Relaxed crystal structures

Sr2LuTaO6 (I4/m), relaxed in r2SCAN:
{"group": "I4/m", "cell": {"a": 5.754, "c": 8.33}, "sites": [["Lu", "2a", 0, 0, 0], ["Sr", "4d", 0, 0.5, 0.25], ["Ta", "2b", 0, 0, 0.5], ["O", "4e", 0, 0, 0.2611], ["O", "8h", 0.2046, 0.3205, 0]]}

Sr2PtHfO6 (I4/m), relaxed in r2SCAN:
{"group": "I4/m", "cell": {"a": 5.654, "c": 8.106}, "sites": [["Hf", "2a", 0, 0, 0], ["Sr", "4d", 0, 0.5, 0.25], ["Pt", "2b", 0, 0, 0.5], ["O", "4e", 0, 0, 0.2529], ["O", "8h", 0.2094, 0.2966, 0]]}

Sr2PtGeO6 (I4/m), relaxed in r2SCAN:
{"group": "I4/m", "cell": {"a": 5.408, "c": 8.044}, "sites": [["Ge", "2a", 0, 0, 0], ["Sr", "4d", 0, 0.5, 0.25], ["Pt", "2b", 0, 0, 0.5], ["O", "4e", 0, 0, 0.2454], ["O", "8h", 0.1885, 0.2913, 0]]}
